Relaxed crystal structures

SrSeO4 (P21/c), relaxed in HSE06:
{"group": "P2_1/c", "cell": {"a": 6.91, "b": 7.39, "c": 8.674, "beta": 126.72}, "sites": [["Sr", "4e", 0.1851, 0.1552, 0.2816], ["Se", "4e", 0.306, 0.6632, 0.1932], ["O", "4e", 0.1183, 0.6647, 0.6141], ["O", "4e", 0.1878, 0.5056, 0.2456], ["O", "4e", 0.3303, 0.6055, 0.0233], ["O", "4e", 0.4181, 0.2133, 0.1256]]}

Sr3CaCl4F4 (P4mm), relaxed in HSE06:
{"group": "P4mm", "cell": {"a": 4.083, "c": 13.925}, "sites": [["Sr", "1a", 0, 0, 0], ["Sr", "1a", 0, 0, 0.4886], ["Sr", "1b", 0.5, 0.5, 0.6928], ["Ca", "1b", 0.5, 0.5, 0.192], ["Cl", "1a", 0, 0, 0.2692], ["Cl", "1a", 0, 0, 0.7741], ["Cl", "1b", 0.5, 0.5, 0.4092], ["Cl", "1b", 0.5, 0.5, 0.9217], ["F", "2c", 0.5, 0, 0.102], ["F", "2c", 0.5, 0, 0.5916]]}

SrClF (P4/nmm), relaxed in HSE06:
{"group": "P4/nmm", "origin": 2, "cell": {"a": 4.14, "c": 7.007}, "sites": [["Sr", "2c", 0.25, 0.25, 0.1994], ["Cl", "2c", 0.25, 0.25, 0.6446], ["F", "2a", 0.75, 0.25, 0]]}

Sr2Al(CO3)F5 (P21/c), relaxed in HSE06:
{"group": "P2_1/c", "cell": {"a": 5.463, "b": 8.788, "c": 13.529, "beta": 105.3}, "sites": [["Sr", "4e", 0.1905, 0.1092, 0.4011], ["Sr", "4e", 0.1951, 0.6412, 0.4121], ["Al", "4e", 0.3029, 0.6271, 0.6699], ["C", "4e", 0.327, 0.124, 0.6376], ["O", "4e", 0.0923, 0.1209, 0.5869], ["O", "4e", 0.3833, 0.1271, 0.7353], ["O", "4e", 0.4971, 0.1236, 0.5882], ["F", "4e", 0.0078, 0.1286, 0.9302], ["F", "4e", 0.1695, 0.7286, 0.2341], ["F", "4e", 0.1725, 0.0272, 0.2259], ["F", "4e", 0.3969, 0.7261, 0.0928], ["F", "4e", 0.4139, 0.0067, 0.0896]]}

Sr4CaCl10 (Immm), relaxed in HSE06:
{"group": "Immm", "cell": {"a": 4.925, "b": 6.954, "c": 24.523}, "sites": [["Sr", "4i", 0, 0, 0.1988], ["Sr", "4i", 0, 0, 0.402], ["Ca", "2a", 0, 0, 0], ["Cl", "4h", 0, 0.2599, 0.5], ["Cl", "8l", 0, 0.2463, 0.0967], ["Cl", "8l", 0, 0.249, 0.3007]]}

Sr4CaCl10 (R-3m), relaxed in HSE06:
{"group": "R-3m", "cell": {"a": 4.922, "c": 60.044}, "sites": [["Ca", "3a", 0, 0, 0], ["Sr", "6c", 0, 0, 0.2006], ["Sr", "6c", 0, 0, 0.398], ["Cl", "6c", 0, 0, 0.0475], ["Cl", "6c", 0, 0, 0.1498], ["Cl", "6c", 0, 0, 0.2515], ["Cl", "6c", 0, 0, 0.3481], ["Cl", "6c", 0, 0, 0.4489]]}
